Relaxed structures from a DFT study of these cases:
- a Si dangling bond (backed by three C) with B in place of the Si near the interface of SiO2 on the polar faces of 4H-SiC
- a Si dangling bond (backed by three C) near the interface of SiO2 on the polar faces of 4H-SiC

They can include metastable forms and reference structures, such as a clean host or a free molecule. Learned potentials proposed many of the starting structures, and made any amorphous part.

A periodic cell (BC91H7O63Si119, charge -1, net moment 1 μB), relaxed in HSE06:
281
Lattice="11.0972 0 0 -0.4268 11.089 0 -0.8096 0.6209 25.9901" pbc="T T T"
C 4.061 4.633 0.511
C 3.169 7.624 0.636
C 7.967 1.046 0.745
C 4.939 1.633 0.66
C 0.972 5.299 0.735
C 6.156 6.861 0.712
C 8.273 9.032 0.71
C 10.854 0.113 0.78
C 1.89 2.38 0.774
C 10.018 3.051 0.804
C 7.036 3.89 0.79
C 9.187 6.067 0.816
C 0.185 8.289 0.816
C 5.309 9.817 0.792
C 2.321 10.56 0.774
Si 3.631 2.896 1.248
Si 2.754 5.85 1.185
Si 5.738 5.128 1.306
Si 4.878 8.086 1.344
Si 7.037 10.326 1.288
Si 1.463 0.661 1.398
Si 6.601 2.175 1.367
Si 0.611 3.578 1.402
Si 8.74 4.319 1.405
Si -0.223 6.584 1.449
Si 7.856 7.321 1.359
Si 1.897 8.818 1.358
Si 9.983 9.499 1.39
Si 4.039 11.042 1.377
Si 9.636 1.365 1.514
C 2.757 5.841 3.131
C 6.6 2.151 3.247
C 3.627 2.897 3.17
C 5.732 5.11 3.202
C 7.881 7.318 3.238
C 4.883 8.072 3.223
C 1.911 8.804 3.24
C 7.039 10.313 3.2
C 1.474 0.667 3.271
C 9.607 1.387 3.344
C 0.625 3.607 3.273
C 8.741 4.356 3.272
C -0.216 6.57 3.297
C 10.004 9.52 3.266
C 4.041 11.035 3.25
Si 2.348 4.124 3.833
Si 4.454 6.34 3.834
Si 6.598 8.571 3.845
Si 6.177 0.428 3.875
Si 3.191 1.178 3.869
Si 0.217 1.894 3.934
Si 8.304 2.633 3.904
Si 5.315 3.387 3.856
Si 10.451 4.843 3.904
Si 7.443 5.594 3.865
Si 1.503 7.071 3.861
Si 9.587 7.803 3.898
Si 3.613 9.306 3.877
Si 0.624 10.024 3.891
Si 8.732 10.749 3.911
C 5.321 3.381 5.749
C 2.352 4.124 5.736
C 7.45 5.596 5.75
C 4.462 6.342 5.73
C 1.503 7.072 5.748
C 6.6 8.565 5.738
C 6.178 0.416 5.76
C 3.192 1.172 5.764
C 0.209 1.894 5.8
C 8.305 2.632 5.778
C 10.451 4.848 5.775
C 9.593 7.806 5.773
C 3.616 9.303 5.763
C 0.629 10.027 5.777
C 8.732 10.754 5.784
Si 1.49 0.666 6.415
Si 9.587 1.394 6.397
Si 6.594 2.138 6.39
Si 3.621 2.892 6.398
Si 0.649 3.626 6.39
Si 8.736 4.362 6.385
Si 5.738 5.112 6.372
Si 2.772 5.843 6.392
Si -0.206 6.578 6.38
Si 7.874 7.327 6.374
Si 4.895 8.066 6.379
Si 1.916 8.796 6.399
Si 10.019 9.53 6.408
Si 7.024 10.277 6.406
Si 4.045 11.025 6.402
C 5.738 5.114 8.247
C -0.198 6.583 8.245
C 7.876 7.333 8.242
C 1.49 0.667 8.295
C 9.586 1.391 8.261
C 6.591 2.129 8.265
C 3.623 2.886 8.287
C 0.655 3.626 8.257
C 8.743 4.361 8.255
C 2.77 5.841 8.277
C 4.901 8.064 8.264
C 1.919 8.796 8.277
C 10.022 9.535 8.282
C 7.025 10.281 8.29
C 4.044 11.021 8.29
Si 7.004 3.862 8.849
Si 9.183 6.12 8.845
Si 7.883 0.92 8.925
Si 1.92 2.399 8.934
Si 10.05 3.107 8.857
Si 4.043 4.611 8.932
Si 1.064 5.344 8.919
Si 6.179 6.833 8.901
Si 3.202 7.566 8.923
Si 0.21 8.3 8.912
Si 8.31 9.046 8.914
Si 5.319 9.784 8.929
Si 2.341 10.517 8.931
Si -0.653 11.264 8.917
Si 4.891 1.654 8.951
C 10.06 3.093 10.71
C 7 3.855 10.695
C 9.2 6.129 10.685
C 7.887 0.926 10.829
C 1.918 2.402 10.831
C 4.045 4.618 10.823
C 1.065 5.327 10.805
C 6.19 6.834 10.791
C 3.218 7.57 10.807
C 0.204 8.302 10.784
C 8.31 9.047 10.801
C 5.322 9.788 10.824
C 2.336 10.509 10.808
C -0.658 11.274 10.802
C 4.889 1.654 10.869
Si 8.754 4.369 11.103
Si 1.488 0.662 11.413
Si 5.775 5.099 11.396
Si -0.183 6.574 11.45
Si 7.915 7.295 11.4
Si 10.031 9.538 11.403
Si 7.031 10.28 11.442
Si 9.598 1.427 11.457
Si 6.614 2.172 11.458
Si 3.608 2.913 11.502
Si 0.615 3.619 11.454
Si 2.746 5.872 11.477
Si 4.914 8.061 11.463
Si 1.902 8.754 11.454
Si 4.024 10.996 11.479
C 8.771 4.361 12.826
C 1.49 0.646 13.267
C 5.816 5.095 13.273
C 7.955 7.267 13.294
C 1.868 8.672 13.326
C 10.034 9.553 13.27
C 7.033 10.28 13.328
C 9.593 1.45 13.425
C 6.628 2.19 13.388
C 0.572 3.613 13.395
C 2.722 5.932 13.364
C -0.125 6.564 13.359
B 1.484 7.052 13.399
C 4.938 8.061 13.395
C 4.016 10.974 13.392
C 3.579 2.941 13.455
Si 10.245 4.826 13.849
Si 7.656 5.445 13.799
Si 8.38 2.894 13.875
Si 4.516 6.316 13.903
Si 9.682 7.797 13.865
Si 0.652 9.984 13.886
Si 8.747 10.77 13.925
Si 6.17 0.427 13.95
Si 3.164 1.153 13.952
Si 0.238 1.86 13.981
Si 5.341 3.431 13.96
Si 2.23 4.25 14.016
Si 6.689 8.517 13.952
Si 3.536 9.187 14.015
C 8.743 4.405 15.138
O 4.801 6.213 15.535
O 9.573 7.954 15.497
O 0.681 10.194 15.534
O 6.055 0.45 15.568
O 2.95 1.033 15.586
O 0.417 1.639 15.646
O 5.467 3.658 15.599
O 1.95 4.454 15.644
O 7.008 8.556 15.586
O 8.742 10.516 15.56
O 3.356 9.005 15.655
Si 8.501 9.002 16.116
Si 1.528 0.533 16.2
H 8.718 4.44 16.223
Si 5.152 4.963 16.501
O 2.308 6.805 16.881
Si 2.339 5.193 17.026
Si 6.178 0.738 17.129
H 10.37 1.739 17.06
Si 3.018 8.258 17.054
O 7.412 1.753 17.343
O 3.831 4.692 17.394
O 6.241 5.291 17.649
O 4.848 1.464 17.722
O 8.722 8.953 17.695
O 4.446 8.138 17.813
O 5.983 10.383 17.838
O 1.208 11.49 17.809
O 9.993 1.559 17.932
O 2.035 9.082 18.051
O 1.478 4.68 18.307
Si 8.581 2.153 18.376
O 8.678 3.775 18.52
Si 5.504 9.045 18.616
O 8.899 6.483 18.715
Si 8.339 7.993 18.925
Si 1.443 10.31 18.917
O 6.727 8.069 19.023
Si 4.501 2.228 19.106
O 2.945 2.645 19.214
Si 5.832 5.045 19.232
O 5.432 3.492 19.389
Si 8.646 5.074 19.485
Si 1.858 3.765 19.6
O 0.032 10.011 19.641
H 4.79 5.941 19.723
O 8.167 1.455 19.779
O 4.819 9.556 19.977
O 0.502 3.062 20.141
O 7.171 5.222 20.131
O 2.468 10.647 20.153
O 4.89 1.177 20.263
O 8.995 8.599 20.261
Si 4.02 10.771 20.649
O 9.734 4.863 20.656
Si 10.06 9.68 20.802
O 2.427 4.671 20.852
Si 8.671 1.166 21.275
Si -0.531 3.616 21.268
O 9.234 10.972 21.317
O 9.551 2.457 21.724
O 1.057 6.701 21.761
O -0.261 9.001 22.056
O 7.343 0.95 22.202
Si 1.655 5.245 22.16
O 4.507 10.7 22.198
O 0.409 4.222 22.464
Si 0.193 7.635 22.759
Si 5.617 11.53 23.052
O 9.979 6.785 23.225
O 2.535 5.483 23.5
O 5.223 1.564 23.846
O 1.148 7.929 24.04
O 8.839 4.459 24.13
O 4.124 3.698 24.243
O 9.761 2.032 24.338
O 5.07 5.997 24.322
O 3.933 8.187 24.286
O 6.675 8.245 24.306
O 6.163 10.643 24.275
O 2.628 1.585 24.387
O 2.383 10.12 24.353
O 8.709 10.383 24.359
O 0.001 11.249 24.356
Si 9.598 5.874 24.495
Si 3.677 5.172 24.614
Si 4.083 2.203 24.767
Si 5.315 7.515 24.839
Si 2.438 8.566 24.779
Si 7.31 9.678 24.846
Si 1.501 11.325 24.925
Si 9.634 11.63 24.91
Si 8.802 3.12 25.073
O -0.091 5.67 25.312
O 7.452 2.142 25.358
O 8.558 6.76 25.373
H 0.999 3.01 25.671
H 6.257 4.497 25.686
H -0.643 8.865 25.712
H 4.471 10.451 25.69

A periodic cell (BC91H7O63Si119, charge -2), relaxed in HSE06:
281
Lattice="11.0972 0 0 -0.4268 11.089 0 -0.8096 0.6209 25.9901" pbc="T T T"
C 4.065 4.629 0.509
C 3.173 7.62 0.633
C 7.971 1.043 0.741
C 4.943 1.629 0.657
C 0.977 5.295 0.732
C 6.16 6.857 0.709
C 8.277 9.028 0.705
C 10.858 0.11 0.776
C 1.895 2.376 0.77
C 10.023 3.048 0.799
C 7.04 3.886 0.786
C 9.191 6.064 0.811
C 0.189 8.285 0.811
C 5.313 9.813 0.787
C 2.326 10.557 0.77
Si 3.635 2.892 1.25
Si 2.758 5.846 1.187
Si 5.743 5.123 1.307
Si 4.882 8.082 1.345
Si 7.04 10.323 1.288
Si 1.467 0.658 1.397
Si 6.606 2.172 1.367
Si 0.616 3.574 1.402
Si 8.744 4.316 1.405
Si -0.219 6.58 1.448
Si 7.86 7.317 1.359
Si 1.901 8.814 1.358
Si 9.988 9.495 1.389
Si 4.043 11.038 1.377
Si 9.64 1.361 1.513
C 2.761 5.837 3.126
C 6.604 2.147 3.244
C 3.631 2.893 3.167
C 5.737 5.106 3.198
C 7.885 7.314 3.233
C 4.887 8.068 3.219
C 1.915 8.8 3.235
C 7.043 10.309 3.195
C 4.045 11.032 3.246
C 1.479 0.663 3.266
C 9.611 1.384 3.338
C 0.629 3.603 3.269
C 8.745 4.352 3.268
C -0.212 6.566 3.292
C 10.008 9.516 3.261
Si 2.352 4.12 3.834
Si 4.458 6.336 3.835
Si 6.603 8.567 3.846
Si 6.181 0.425 3.877
Si 3.195 1.173 3.871
Si 0.221 1.889 3.933
Si 8.308 2.629 3.906
Si 5.319 3.383 3.858
Si 10.455 4.839 3.905
Si 7.447 5.59 3.867
Si 1.507 7.066 3.862
Si 9.591 7.799 3.899
Si 3.617 9.302 3.878
Si 0.628 10.02 3.892
Si 8.735 10.746 3.91
C 5.324 3.377 5.747
C 2.356 4.119 5.731
C 7.454 5.592 5.747
C 4.467 6.338 5.726
C 1.507 7.067 5.742
C 6.606 8.561 5.733
C 6.182 0.413 5.757
C 3.196 1.168 5.761
C 0.213 1.888 5.793
C 8.309 2.629 5.775
C 10.455 4.843 5.77
C 9.597 7.802 5.768
C 3.621 9.299 5.759
C 0.634 10.023 5.772
C 8.735 10.751 5.777
Si 1.494 0.66 6.418
Si 9.591 1.39 6.399
Si 6.597 2.135 6.394
Si 3.624 2.889 6.403
Si 0.652 3.62 6.389
Si 8.741 4.36 6.39
Si 5.741 5.108 6.378
Si 2.776 5.838 6.396
Si -0.202 6.573 6.384
Si 7.88 7.323 6.378
Si 4.901 8.062 6.38
Si 1.921 8.791 6.402
Si 10.022 9.527 6.408
Si 7.028 10.273 6.409
Si 4.048 11.021 6.407
C 0.658 3.617 8.246
C 5.74 5.111 8.246
C -0.193 6.579 8.239
C 7.883 7.329 8.24
C 1.493 0.661 8.292
C 9.59 1.386 8.258
C 6.594 2.127 8.264
C 3.625 2.883 8.285
C 8.748 4.359 8.253
C 2.774 5.837 8.271
C 4.908 8.06 8.255
C 1.923 8.791 8.271
C 10.024 9.533 8.272
C 7.029 10.277 8.287
C 4.047 11.017 8.288
Si 7.887 0.916 8.927
Si 1.922 2.393 8.937
Si 10.054 3.104 8.859
Si 7.008 3.861 8.854
Si 4.043 4.61 8.948
Si 1.067 5.336 8.92
Si 9.192 6.118 8.861
Si 6.185 6.829 8.905
Si 3.208 7.561 8.925
Si 0.213 8.298 8.913
Si 8.315 9.041 8.916
Si 5.322 9.779 8.93
Si 2.344 10.509 8.944
Si -0.649 11.259 8.92
Si 4.892 1.651 8.955
C 10.061 3.089 10.708
C 7.006 3.854 10.695
C 9.225 6.132 10.691
C 7.89 0.922 10.826
C 1.921 2.392 10.83
C 4.037 4.627 10.826
C 1.066 5.293 10.781
C 6.2 6.831 10.791
C 3.244 7.575 10.788
C 0.195 8.316 10.766
C 8.312 9.044 10.801
C 5.327 9.786 10.822
C 2.337 10.492 10.808
C -0.656 11.271 10.801
C 4.891 1.651 10.868
Si 8.765 4.381 11.103
Si 1.499 0.647 11.411
Si 0.619 3.614 11.449
Si 5.766 5.096 11.392
Si 7.935 7.282 11.399
Si 10.036 9.533 11.402
Si 7.034 10.275 11.44
Si 9.602 1.425 11.454
Si 6.615 2.171 11.454
Si 3.61 2.924 11.496
Si 2.681 5.932 11.517
Si -0.076 6.596 11.499
Si 4.919 8.055 11.458
Si 1.889 8.678 11.486
Si 4.017 10.987 11.474
C 8.772 4.353 12.826
B 1.49 7.044 13.221
C 1.491 0.644 13.269
C 5.821 5.089 13.273
C 7.955 7.262 13.299
C 1.878 8.693 13.34
C 10.038 9.545 13.271
C 7.037 10.276 13.325
C 9.595 1.446 13.421
C 6.629 2.185 13.384
C 0.575 3.61 13.393
C 2.751 5.912 13.384
C -0.142 6.544 13.384
C 4.94 8.057 13.393
C 4.021 10.971 13.39
C 3.582 2.933 13.453
Si 10.245 4.827 13.848
Si 7.658 5.438 13.795
Si 6.171 0.423 13.94
Si 3.167 1.148 13.945
Si 8.38 2.888 13.87
Si 4.518 6.306 13.901
Si 9.687 7.781 13.868
Si 6.688 8.511 13.947
Si 0.662 9.977 13.885
Si 8.752 10.765 13.918
Si 0.242 1.861 13.974
Si 5.341 3.428 13.953
Si 2.239 4.25 14.013
Si 3.534 9.185 14.01
C 8.738 4.387 15.137
O 4.829 6.221 15.54
O 9.57 7.958 15.504
O 0.674 10.192 15.541
O 6.061 0.448 15.564
O 2.952 1.029 15.584
O 0.416 1.638 15.648
O 5.466 3.651 15.598
O 7.004 8.562 15.587
O 8.739 10.522 15.559
O 1.951 4.434 15.652
O 3.378 9.009 15.662
Si 8.498 9.007 16.108
Si 1.528 0.532 16.19
H 8.706 4.418 16.223
Si 5.162 4.962 16.492
O 2.314 6.802 16.882
H 10.371 1.733 17.041
Si 2.348 5.19 17.016
Si 3.024 8.254 17.045
Si 6.176 0.736 17.12
O 7.407 1.753 17.349
O 3.842 4.697 17.396
O 4.848 1.463 17.721
O 6.25 5.279 17.651
O 8.715 8.961 17.693
O 4.443 8.13 17.827
O 5.977 10.385 17.843
O 1.213 11.491 17.806
O 9.997 1.567 17.919
O 2.041 9.076 18.052
O 1.49 4.685 18.31
Si 8.585 2.152 18.368
O 8.679 3.772 18.529
Si 5.504 9.042 18.615
O 8.899 6.485 18.719
Si 8.339 7.997 18.918
Si 1.449 10.309 18.905
O 6.728 8.07 19.03
Si 4.504 2.227 19.103
O 2.947 2.641 19.22
Si 5.832 5.041 19.227
O 5.431 3.489 19.399
Si 8.642 5.076 19.485
Si 1.864 3.767 19.596
O 0.04 10.011 19.641
H 4.792 5.938 19.719
O 8.181 1.448 19.774
O 4.826 9.553 19.983
O 0.504 3.068 20.139
O 7.168 5.221 20.133
O 2.472 10.646 20.149
O 4.894 1.176 20.262
O 8.999 8.601 20.257
Si 4.022 10.77 20.645
O 9.731 4.866 20.659
Si 10.066 9.678 20.797
O 2.432 4.666 20.856
Si 8.678 1.164 21.27
Si -0.531 3.618 21.264
O 9.243 10.971 21.32
O 9.555 2.456 21.721
O 1.061 6.698 21.76
O -0.258 8.997 22.052
O 7.348 0.949 22.197
Si 1.658 5.242 22.16
O 4.508 10.701 22.197
O 0.409 4.222 22.463
Si 0.197 7.632 22.757
Si 5.621 11.53 23.047
O 9.982 6.782 23.222
O 2.537 5.48 23.501
O 5.229 1.565 23.843
O 1.151 7.927 24.037
O 8.845 4.454 24.124
O 4.125 3.695 24.239
O 9.765 2.028 24.335
O 5.072 5.994 24.317
O 3.936 8.183 24.282
O 6.676 8.244 24.301
O 2.385 10.116 24.349
O 6.168 10.641 24.268
O 2.636 1.578 24.382
O 8.713 10.38 24.355
O 0.006 11.247 24.352
Si 9.602 5.87 24.493
Si 3.679 5.168 24.615
Si 4.088 2.2 24.767
Si 5.318 7.512 24.838
Si 2.442 8.562 24.779
Si 7.313 9.676 24.844
Si 1.505 11.321 24.925
Si 9.638 11.626 24.909
Si 8.807 3.117 25.072
O -0.087 5.668 25.308
O 7.456 2.139 25.353
O 8.559 6.753 25.368
H 1.004 3.006 25.667
H 6.261 4.492 25.683
H -0.639 8.862 25.707
H 4.474 10.447 25.685
